Relaxed structures from a DFT study of a single Cu adatom at a B step (with a triangular microfacet), with Ru in every second site of its edge, of Cu(111)

They can include metastable forms and reference structures, such as a clean host or a free molecule. Learned potentials proposed many of the starting structures, and made any amorphous part.

A clean slab (Cu94Ru2, net moment 3.5 μB), relaxed in r2SCAN+rVV10 with the first 48 atoms held:
96
Lattice="10.0709 0 0 0 11.8092 0 0 0 24.2" pbc="T T F"
Cu -0.001 4.294 2
Cu 2.517 4.294 2
Cu 5.035 4.294 2
Cu 7.553 4.294 2
Cu 1.258 6.441 2.38
Cu 3.776 6.441 2.38
Cu 6.294 6.441 2.38
Cu 8.811 6.441 2.38
Cu -0.001 8.588 2.759
Cu 2.517 8.588 2.759
Cu 5.035 8.588 2.759
Cu 7.553 8.588 2.759
Cu 1.258 10.736 3.139
Cu 3.776 10.736 3.139
Cu 6.294 10.736 3.139
Cu 8.811 10.736 3.139
Cu -0.001 1.074 3.518
Cu 2.517 1.074 3.518
Cu 5.035 1.074 3.518
Cu 7.553 1.074 3.518
Cu 1.258 3.221 3.898
Cu 3.776 3.221 3.898
Cu 6.294 3.221 3.898
Cu 8.811 3.221 3.898
Cu -0.001 5.368 4.277
Cu 2.517 5.368 4.277
Cu 5.035 5.368 4.277
Cu 7.553 5.368 4.277
Cu 1.258 7.515 4.657
Cu 3.776 7.515 4.657
Cu 6.294 7.515 4.657
Cu 8.811 7.515 4.657
Cu -0.001 9.662 5.037
Cu 2.517 9.662 5.037
Cu 5.035 9.662 5.037
Cu 7.553 9.662 5.037
Cu 1.258 0 5.416
Cu 3.776 0 5.416
Cu 6.294 0 5.416
Cu 8.811 0 5.416
Cu -0.001 2.147 5.796
Cu 2.517 2.147 5.796
Cu 5.035 2.147 5.796
Cu 7.553 2.147 5.796
Cu 1.258 4.294 6.175
Cu 3.776 4.294 6.175
Cu 6.294 4.294 6.175
Cu 8.811 4.294 6.175
Cu 0 6.445 6.541
Cu 2.517 6.445 6.541
Cu 5.035 6.445 6.541
Cu 7.552 6.445 6.541
Cu 1.258 8.582 6.917
Cu 3.776 8.583 6.925
Cu 6.294 8.582 6.917
Cu 8.811 8.583 6.925
Cu 0 10.721 7.302
Cu 2.517 10.721 7.302
Cu 5.035 10.721 7.302
Cu 7.552 10.721 7.302
Cu 1.258 1.064 7.671
Cu 3.776 1.062 7.672
Cu 6.294 1.064 7.671
Cu 8.811 1.062 7.672
Cu 0 3.215 8.055
Cu 2.517 3.215 8.055
Cu 5.035 3.215 8.055
Cu 7.552 3.215 8.055
Cu 1.258 5.372 8.413
Cu 3.776 5.385 8.427
Cu 6.294 5.372 8.413
Cu 8.811 5.385 8.427
Cu 0.007 7.578 8.842
Cu 2.51 7.578 8.842
Cu 5.042 7.578 8.842
Cu 7.545 7.578 8.842
Cu 1.258 9.689 9.201
Cu 3.776 9.677 9.212
Cu 6.294 9.689 9.201
Cu 8.811 9.677 9.212
Cu 2.52 11.806 9.554
Cu 5.031 11.806 9.554
Cu 7.556 11.806 9.554
Cu 10.067 11.806 9.554
Cu 1.258 2.115 9.921
Cu 3.776 2.122 9.926
Cu 6.294 2.115 9.921
Cu 8.811 2.122 9.926
Cu 0.001 4.233 10.319
Cu 2.515 4.233 10.319
Cu 5.037 4.233 10.319
Cu 7.551 4.233 10.319
Cu 1.258 6.366 10.615
Cu 6.294 6.366 10.615
Ru 3.776 6.406 10.694
Ru 8.811 6.406 10.694

A clean slab (Cu94Ru2, net moment 1 μB), relaxed in PBEsol with the first 48 atoms held:
96
Lattice="10.08 0 0 0 11.8198 0 0 0 24.2218" pbc="T T F"
Cu -0.001 4.298 2.002
Cu 2.519 4.298 2.002
Cu 5.039 4.298 2.002
Cu 7.559 4.298 2.002
Cu 1.259 6.447 2.382
Cu 3.779 6.447 2.382
Cu 6.299 6.447 2.382
Cu 8.819 6.447 2.382
Cu -0.001 8.596 2.762
Cu 2.519 8.596 2.762
Cu 5.039 8.596 2.762
Cu 7.559 8.596 2.762
Cu 1.259 10.745 3.142
Cu 3.779 10.745 3.142
Cu 6.299 10.745 3.142
Cu 8.819 10.745 3.142
Cu -0.001 1.075 3.521
Cu 2.519 1.075 3.521
Cu 5.039 1.075 3.521
Cu 7.559 1.075 3.521
Cu 1.259 3.224 3.901
Cu 3.779 3.224 3.901
Cu 6.299 3.224 3.901
Cu 8.819 3.224 3.901
Cu -0.001 5.373 4.281
Cu 2.519 5.373 4.281
Cu 5.039 5.373 4.281
Cu 7.559 5.373 4.281
Cu 1.259 7.522 4.661
Cu 3.779 7.522 4.661
Cu 6.299 7.522 4.661
Cu 8.819 7.522 4.661
Cu -0.001 9.671 5.041
Cu 2.519 9.671 5.041
Cu 5.039 9.671 5.041
Cu 7.559 9.671 5.041
Cu 1.259 0 5.421
Cu 3.779 0 5.421
Cu 6.299 0 5.421
Cu 8.819 0 5.421
Cu -0.001 2.149 5.801
Cu 2.519 2.149 5.801
Cu 5.039 2.149 5.801
Cu 7.559 2.149 5.801
Cu 1.259 4.298 6.181
Cu 3.779 4.298 6.181
Cu 6.299 4.298 6.181
Cu 8.819 4.298 6.181
Cu 0 6.453 6.547
Cu 2.518 6.453 6.547
Cu 5.04 6.453 6.547
Cu 7.558 6.453 6.547
Cu 1.259 8.588 6.931
Cu 3.779 8.591 6.933
Cu 6.299 8.588 6.931
Cu 8.819 8.591 6.933
Cu -0.001 10.732 7.306
Cu 2.519 10.732 7.306
Cu 5.039 10.732 7.306
Cu 7.559 10.732 7.306
Cu 1.259 1.066 7.679
Cu 3.779 1.066 7.678
Cu 6.299 1.066 7.679
Cu 8.819 1.066 7.678
Cu 0.001 3.219 8.06
Cu 2.518 3.219 8.06
Cu 5.041 3.219 8.06
Cu 7.557 3.219 8.06
Cu 1.259 5.383 8.424
Cu 3.779 5.389 8.425
Cu 6.299 5.383 8.424
Cu 8.819 5.389 8.425
Cu 0.002 7.582 8.863
Cu 2.517 7.582 8.863
Cu 5.042 7.582 8.863
Cu 7.557 7.582 8.863
Cu 1.259 9.7 9.203
Cu 3.779 9.693 9.215
Cu 6.299 9.7 9.203
Cu 8.819 9.693 9.215
Cu 2.522 0.003 9.559
Cu 5.037 0.003 9.559
Cu 7.562 0.003 9.559
Cu 10.077 0.003 9.559
Cu 1.259 2.127 9.929
Cu 3.779 2.129 9.933
Cu 6.299 2.127 9.929
Cu 8.819 2.129 9.933
Cu 2.52 4.247 10.324
Cu 5.039 4.247 10.324
Cu 7.56 4.247 10.324
Cu 10.079 4.247 10.324
Cu 1.259 6.374 10.64
Cu 6.299 6.374 10.64
Ru 3.779 6.387 10.67
Ru 8.819 6.387 10.67

A clean slab (Cu94Ru2, net moment 2.4 μB), relaxed in RPBE with the first 48 atoms held:
96
Lattice="10.3891 0 0 0 12.1823 0 0 0 24.9647" pbc="T T F"
Cu -0.001 4.43 2.063
Cu 2.597 4.43 2.063
Cu 5.194 4.43 2.063
Cu 7.791 4.43 2.063
Cu 1.298 6.645 2.455
Cu 3.895 6.645 2.455
Cu 6.492 6.645 2.455
Cu 9.09 6.645 2.455
Cu -0.001 8.86 2.846
Cu 2.597 8.86 2.846
Cu 5.194 8.86 2.846
Cu 7.791 8.86 2.846
Cu 1.298 11.075 3.238
Cu 3.895 11.075 3.238
Cu 6.492 11.075 3.238
Cu 9.09 11.075 3.238
Cu -0.001 1.107 3.629
Cu 2.597 1.107 3.629
Cu 5.194 1.107 3.629
Cu 7.791 1.107 3.629
Cu 1.298 3.322 4.021
Cu 3.895 3.322 4.021
Cu 6.492 3.322 4.021
Cu 9.09 3.322 4.021
Cu -0.001 5.537 4.413
Cu 2.597 5.537 4.413
Cu 5.194 5.537 4.413
Cu 7.791 5.537 4.413
Cu 1.298 7.752 4.804
Cu 3.895 7.752 4.804
Cu 6.492 7.752 4.804
Cu 9.09 7.752 4.804
Cu -0.001 9.967 5.196
Cu 2.597 9.967 5.196
Cu 5.194 9.967 5.196
Cu 7.791 9.967 5.196
Cu 1.298 0 5.587
Cu 3.895 0 5.587
Cu 6.492 0 5.587
Cu 9.09 0 5.587
Cu -0.001 2.215 5.979
Cu 2.597 2.215 5.979
Cu 5.194 2.215 5.979
Cu 7.791 2.215 5.979
Cu 1.298 4.43 6.37
Cu 3.895 4.43 6.37
Cu 6.492 4.43 6.37
Cu 9.09 4.43 6.37
Cu 0.001 6.65 6.744
Cu 2.595 6.65 6.744
Cu 5.195 6.65 6.744
Cu 7.79 6.65 6.744
Cu 1.298 8.849 7.141
Cu 6.492 8.849 7.141
Cu 3.895 8.852 7.144
Cu 9.09 8.852 7.144
Cu -0.001 11.064 7.524
Cu 2.596 11.064 7.524
Cu 5.194 11.064 7.524
Cu 7.791 11.064 7.524
Cu 1.298 1.102 7.909
Cu 3.895 1.101 7.91
Cu 6.492 1.102 7.909
Cu 9.09 1.101 7.91
Cu 0.001 3.32 8.305
Cu 2.595 3.32 8.305
Cu 5.196 3.32 8.305
Cu 7.789 3.32 8.305
Cu 1.298 5.551 8.681
Cu 3.895 5.556 8.681
Cu 6.492 5.551 8.681
Cu 9.09 5.556 8.681
Cu 0.001 7.815 9.14
Cu 2.595 7.815 9.14
Cu 5.196 7.815 9.14
Cu 7.789 7.815 9.14
Cu 1.298 10.003 9.473
Cu 3.895 9.995 9.486
Cu 6.492 10.003 9.473
Cu 9.09 9.995 9.486
Cu 2.599 0.004 9.847
Cu 5.191 0.004 9.847
Cu 7.794 0.004 9.847
Cu 10.386 0.004 9.847
Cu 1.298 2.193 10.231
Cu 3.895 2.194 10.235
Cu 6.492 2.193 10.231
Cu 9.09 2.194 10.235
Cu 2.598 4.374 10.64
Cu 5.192 4.374 10.64
Cu 7.793 4.374 10.64
Cu 10.387 4.374 10.64
Cu 1.298 6.562 10.968
Ru 3.895 6.568 10.979
Cu 6.492 6.562 10.968
Ru 9.09 6.568 10.979
